Relaxed structures: bilayer NbTe2

The layers stand free in vacuum.

One layer alone (3 Nb and 6 Te atoms), relaxed in r2SCAN+rVV10:
9
Lattice="3.6282 0 0 -1.8141 9.707 0 0 0 25.92" pbc="T T F"
Te 1.814 5.145 14.3
Te 0 2.075 14.372
Te 0 8.433 14.92
Nb 1.814 3.081 16.326
Nb 0 5.831 16.256
Nb 0 0.329 16.398
Te 1.814 7.435 17.733
Te 0 4.086 18.282
Te 1.814 1.016 18.352
